Relaxed structures from a DFT study of the aqueous cleavage of the Ge-Ge bond of GeH2(GeH3)-GeH3 (a cluster model of germanium) by H3PO4; 3 further explicit waters

They can include metastable forms and fragments. Learned potentials proposed many of the starting structures.

The reactants' complex (3 Ge, 17 H, 7 O and 1 P atoms, singlet), relaxed in B3LYP-D4 in a continuum of water:
28
pbc="F F F"
Ge 1.975 1.622 2.094
Ge 2.283 -0.419 0.8
Ge 1.595 -2.399 2.042
O -2.524 2.079 1.646
P -1.974 1.249 0.555
O -1.411 -0.111 1.102
O -3.07 0.91 -0.53
O -0.804 2.012 -0.179
O -0.996 -2.022 -0.595
O 0.115 1.166 -2.529
O -2.083 -0.444 -2.561
H 3.04 1.686 3.211
H 0.586 1.664 2.757
H 2.135 2.878 1.212
H 3.781 -0.557 0.438
H 1.509 -0.347 -0.533
H 1.564 -3.645 1.129
H 0.192 -2.215 2.652
H 2.585 -2.675 3.193
H -1.302 0.113 -2.791
H -1.218 -0.856 0.433
H -2.761 0.385 -1.333
H 0.969 0.709 -2.45
H -0.043 -2.087 -0.768
H 0.265 1.894 -3.154
H -0.456 1.648 -1.045
H -1.378 -1.628 -1.413
H -2.572 -0.606 -3.383

The products' complex (3 Ge, 17 H, 7 O and 1 P atoms, singlet), relaxed in B3LYP-D4 in a continuum of water:
28
pbc="F F F"
Ge -1.999 -2.976 -1.098
Ge -2.204 -0.63 -0.472
Ge -1.171 3.388 0.133
O 1.628 1.16 -1.327
P 0.596 0.014 -1.615
O 1.319 -1.372 -1.413
O -0.481 0.121 -0.473
O 0.05 0.125 -2.986
O 1.684 -2.187 1.03
O 0.617 0.109 2.102
O 2.81 1.263 0.972
H -1.048 -3.681 -0.117
H -1.458 -3.09 -2.532
H -3.398 -3.613 -1.016
H -2.598 -0.369 0.988
H -2.989 0.267 -1.441
H -1.128 3.114 -1.378
H 0.216 3.15 0.751
H -2.202 2.463 0.801
H 3.55 0.638 1.029
H 1.488 -1.673 -0.457
H 0.061 0.249 1.306
H 1.333 -1.45 1.583
H -1.583 4.854 0.371
H 0.067 0.321 2.87
H 2.108 0.889 1.557
H 2.105 1.168 -0.426
H 2.624 -2.253 1.259

An intermediate (3 Ge, 17 H, 7 O and 1 P atoms, singlet), relaxed in B3LYP-D4 in a continuum of water:
28
pbc="F F F"
Ge 2.599 -3.154 1.881
Ge 0.747 -3.996 0.535
Ge 0.303 3.025 1.039
O 0.443 -0.778 -0.78
P -0.523 -1.17 0.294
O -1.999 -0.756 0.011
O -0.102 -0.596 1.713
O -0.609 -2.693 0.538
O 0.878 1.536 -1.704
O -1.289 2.119 -3.08
O -2.58 1.63 -0.647
H 3.689 -4.24 1.917
H 3.153 -1.872 1.24
H 2.099 -2.863 3.305
H 1.036 -4.192 -0.962
H -0.037 -5.179 1.12
H 0.355 1.927 2.21
H -1.264 3.303 1.211
H 0.785 4.227 1.954
H -2.182 1.842 -1.522
H -2.191 0.225 -0.257
H 0.089 0.372 1.763
H 0.796 2.146 -0.854
H 0.701 0.581 -1.345
H -1.499 1.517 -3.813
H 0.09 1.774 -2.289
H -2.162 2.252 -0.021
H -1.327 3.013 -3.458

A reactant or product on its own (2 Ge, 7 H, 4 O and 1 P atoms, singlet), relaxed in B3LYP-D4 in a continuum of water:
14
pbc="F F F"
O -0.458 -3.199 0.99
P -0.39 -1.753 0.708
O -0.501 -0.964 2.088
O -1.552 -1.191 -0.226
O 0.886 -1.284 -0.021
Ge 1.304 0.154 -1.162
Ge 0.148 2.147 -0.359
H -0.436 0.006 2.019
H -2.457 -1.373 0.083
H 0.868 -0.376 -2.537
H 2.831 0.158 -1.013
H -1.246 2.236 -1
H 0.987 3.378 -0.743
H 0.017 2.062 1.172
